Relaxed structures: GaAs0.3125Sb0.6875/In0.1875Al0.8125As on In0.25Ga0.75As(001)

Each layer is strained to the substrate's lattice, and an alloy is one quasirandom cell.

A superlattice of the two layers (Al20As33Ga24In4Sb15), relaxed in r2SCAN:
96
Lattice="8.1459 0 0 0 8.1459 0 0 0 35.6216" pbc="T T T"
Ga 0.002 4.101 0.687
Ga 3.996 -0.001 0.838
Ga 4.07 4.07 0.766
Ga 0.069 8.117 0.804
Sb 2.006 4.086 2.315
Sb 6.14 4.097 2.325
As 2.013 8.117 2.316
Sb 6.124 8.128 2.375
Ga 1.95 1.942 3.781
Ga 6.222 2.064 3.913
Ga 2.027 6.185 3.871
Ga 6.112 6.088 3.997
As 0.053 2.042 5.344
Sb 4.045 2.041 5.335
As 4.033 6.097 5.348
As 0.035 6.107 5.351
Ga 0.014 0.001 6.726
Ga 0.09 4.078 6.801
Ga 4.071 8.051 6.8
Ga 3.97 4.157 6.874
As 2.016 4.091 8.352
Sb 6.118 4.088 8.383
Sb 2.023 8.136 8.361
Sb 6.132 8.132 8.352
Ga 2.032 2.137 9.85
Ga 2.022 6.015 9.866
Ga 6.107 2.011 9.969
Ga 6.124 6.135 9.99
Sb 0.037 2.028 11.536
Sb 4.029 2.02 11.527
Sb 0.043 6.114 11.531
Sb 4.032 6.125 11.528
Ga 4.08 4.071 13.097
Ga 8.138 4.087 13.106
Ga 3.949 0 13.204
Ga 0.12 8.124 13.176
Sb 2.038 4.085 14.678
Sb 6.107 4.094 14.699
As 2.014 8.123 14.738
Sb 6.126 8.129 14.686
Ga 1.966 1.966 16.181
Ga 6.202 2.04 16.261
Ga 6.093 6.111 16.343
Ga 2.045 6.166 16.264
Sb 4.061 2.016 17.736
As 0.031 2.114 17.688
As 0.016 6.037 17.685
As 4.051 6.131 17.75
Al 0.021 4.083 19.18
Al 4.055 4.17 19.23
In 0.001 8.144 19.227
Al 4.071 8.05 19.274
As 2.039 4.093 20.646
As 6.108 4.091 20.611
As 2.134 8.128 20.75
As 6.012 8.127 20.743
Al 2.088 2.057 22.072
Al 6.058 2.062 22.059
Al 2.068 6.09 22.109
Al 6.08 6.083 22.095
As 8.143 2.041 23.356
As 8.143 6.104 23.403
As 4.076 2.051 23.558
As 4.077 6.095 23.568
Al 4.075 0.002 24.985
In 8.144 0.013 24.994
In -0.001 4.06 25.001
Al 4.074 4.071 24.983
As 2.139 0.003 26.51
As 6.006 0.004 26.511
As 2.152 4.07 26.49
As 5.994 4.07 26.491
Al 2.088 2.052 27.893
Al 6.058 2.051 27.891
Al 2.087 6.094 27.889
Al 6.059 6.096 27.887
As 8.144 2.136 29.203
As 8.144 6.01 29.202
As 4.075 2.041 29.362
As 4.075 6.106 29.362
In 0 0 30.713
Al 8.139 4.073 30.721
Al 4.073 0.003 30.755
Al 4.079 4.071 30.77
As 2.026 4.069 32.149
As 2.128 0.004 32.229
As 6.019 0.004 32.231
As 6.119 4.069 32.182
Al 6.099 2.032 33.612
Al 2.044 2.051 33.587
Al 2.057 6.096 33.57
Al 6.089 6.114 33.596
As 0.014 6.138 34.936
As 0.012 2.011 34.985
As 4.058 2.03 35.012
As 4.059 6.112 35.011
